Relaxed surfaces of CsSc7Al3Ir4Pt4Te2 (Pmmm)

Miller indices refer to the conventional cell with roughly a = 4.4 Å, b = 4.4 Å, c = 21.9 Å. A slab's termination, or an adsorbate's site, needn't be the most stable one. Unless it was free, the lattice is the bulk crystal's, which may come from another functional.

A (001) slab (6 Al, 2 Cs, 8 Ir, 8 Pt, 14 Sc and 4 Te atoms), relaxed in r2SCAN:
42
Lattice="6.2653 0 0 0.0529 6.265 0 0 0 38.2288" pbc="T T F"
Cs 3.133 0 8.624
Te 0 0 10.587
Te 3.159 3.133 10.587
Sc 1.577 1.569 12.634
Sc 4.741 4.696 12.634
Sc 4.714 1.568 12.712
Sc 1.605 4.697 12.712
Pt 3.133 0 14.162
Pt 0.026 3.133 14.171
Pt 0 0 14.472
Pt 3.159 3.133 14.472
Sc 1.581 1.565 15.989
Al 4.712 1.566 16.029
Al 1.606 4.699 16.029
Sc 4.737 4.7 15.989
Ir 3.133 0 17.547
Ir 0.026 3.133 17.541
Ir 0 0 17.555
Ir 3.159 3.133 17.555
Al 1.58 1.566 19.114
Sc 4.712 1.566 19.114
Sc 1.606 4.699 19.114
Al 4.739 4.699 19.114
Ir 0 0 20.674
Ir 3.133 0 20.687
Ir 0.026 3.133 20.682
Ir 3.159 3.133 20.674
Sc 1.578 1.568 22.24
Al 4.712 1.566 22.2
Al 1.606 4.699 22.2
Sc 4.74 4.697 22.24
Pt 0 0 23.757
Pt 3.159 3.133 23.757
Pt 3.133 0 24.058
Pt 0.026 3.133 24.066
Sc 4.711 1.565 25.517
Sc 1.607 4.7 25.517
Sc 1.582 1.563 25.594
Sc 4.736 4.702 25.594
Te 0 0 27.642
Te 3.159 3.133 27.642
Cs 0.026 3.133 29.605

A (001) slab with Cs2Te4 beyond the crystal's formula (6 Al, 4 Cs, 8 Ir, 8 Pt, 14 Sc and 8 Te atoms), relaxed in r2SCAN:
48
Lattice="4.4489 0 0 0 8.823 0 0 0 43.0215" pbc="T T F"
Cs 2.224 2.257 7.2
Te 0 5.321 7.585
Te 0 8.025 7.648
Cs 2.224 6.622 10.487
Te 0 0.003 13.001
Te 0 4.409 13
Sc 2.224 4.413 15.001
Sc 2.224 8.821 15.002
Sc 0 2.206 15.084
Sc 0 6.617 15.087
Pt 2.224 2.206 16.555
Pt 2.224 6.617 16.562
Pt 0 0.001 16.874
Pt 0 4.411 16.873
Sc 2.224 0.001 18.383
Al 0 2.206 18.423
Sc 2.224 4.411 18.383
Al 0 6.617 18.422
Ir 2.224 2.206 19.94
Ir 2.224 6.617 19.94
Ir 0 0 19.954
Ir 0 4.411 19.953
Al 2.224 0 21.511
Sc 0 2.206 21.511
Al 2.224 4.411 21.511
Sc 0 6.617 21.51
Ir 0 0 23.068
Ir 2.224 2.206 23.082
Ir 0 4.412 23.068
Ir 2.224 6.617 23.081
Sc 2.224 -0.001 24.639
Al 0 2.206 24.599
Sc 2.224 4.412 24.639
Al 0 6.617 24.599
Pt 0 4.412 26.148
Pt 0 8.822 26.148
Pt 2.224 2.206 26.459
Pt 2.224 6.617 26.467
Sc 0 2.206 27.934
Sc 0 6.617 27.938
Sc 2.224 0.002 28.02
Sc 2.224 4.41 28.02
Te 0 4.414 30.022
Te 0 8.82 30.021
Cs 2.224 2.201 32.534
Te 0 0.798 35.374
Te 0 3.502 35.437
Cs 2.224 6.566 35.821

A (001) slab with Cs2Te2 beyond the crystal's formula (6 Al, 4 Cs, 8 Ir, 8 Pt, 14 Sc and 6 Te atoms), relaxed in r2SCAN:
46
Lattice="6.2653 0 0 0.0529 6.265 0 0 0 43.0215" pbc="T T F"
Te 0 0 8.568
Cs 3.133 0 10.323
Cs 0.026 3.133 10.323
Te 0 0 13.001
Te 3.159 3.133 12.974
Sc 1.578 1.565 15.003
Sc 4.74 4.7 15.003
Sc 4.715 1.563 15.085
Sc 1.603 4.702 15.085
Pt 3.133 0 16.553
Pt 0.026 3.133 16.553
Pt 0 0 16.876
Pt 3.159 3.133 16.859
Sc 1.58 1.567 18.381
Al 4.713 1.566 18.425
Al 1.605 4.699 18.425
Sc 4.738 4.698 18.381
Ir 3.133 0 19.939
Ir 0.026 3.133 19.939
Ir 3.159 3.133 19.949
Ir 0 0 19.954
Al 1.58 1.566 21.511
Sc 4.712 1.566 21.511
Sc 1.606 4.699 21.511
Al 4.739 4.699 21.511
Ir 0 0 23.073
Ir 3.133 0 23.083
Ir 0.026 3.133 23.083
Ir 3.159 3.133 23.067
Sc 1.579 1.566 24.641
Al 4.712 1.567 24.597
Al 1.606 4.698 24.597
Sc 4.739 4.699 24.641
Pt 3.159 3.133 26.146
Pt 0 0 26.162
Pt 3.133 0 26.469
Pt 0.026 3.133 26.469
Sc 4.709 1.569 27.937
Sc 1.609 4.696 27.937
Sc 1.581 1.568 28.018
Sc 4.737 4.697 28.018
Te 0 0 30.047
Te 3.159 3.133 30.02
Cs 3.133 0 32.698
Cs 0.026 3.133 32.698
Te 3.159 3.133 34.454
